Relaxed structures: Fm-3m HoAs(100) on Pm-3m ScF3(100)

2 cells of HoAs(100) on 2 of ScF3(100), with [010] along [011]; the film is strained by −1.1% and −1.1% in the plane and +0.5% along its normal. The learned potential PET-MAD placed the film on the substrate, for up to three pairs of terminations. DFT then relaxed up to 6 Å on each side of the interface, with the rest of the substrate held and the rest of the film rigid, and the same atoms of each slab alone.

The strained slab of Fm-3m HoAs(100) alone (8 As and 8 Ho atoms), relaxed in r2SCAN+rVV10:
16
Lattice="4.0316 4.0316 0 -4.0316 4.0316 0 0 0 22.4" pbc="T T F"
As 1.94 2.042 6.818
As 1.94 6.074 6.818
Ho -0.076 4.058 6.987
Ho 3.956 4.058 6.987
Ho 1.941 2.04 9.752
As -0.075 4.056 9.793
As 3.956 4.056 9.793
Ho 1.941 6.072 9.752
As 1.941 2.038 12.641
As 1.941 6.07 12.641
Ho -0.073 4.053 12.672
Ho 3.958 4.053 12.672
Ho 1.941 2.041 15.481
Ho 1.941 6.072 15.481
As -0.073 4.056 15.631
As 3.958 4.056 15.631
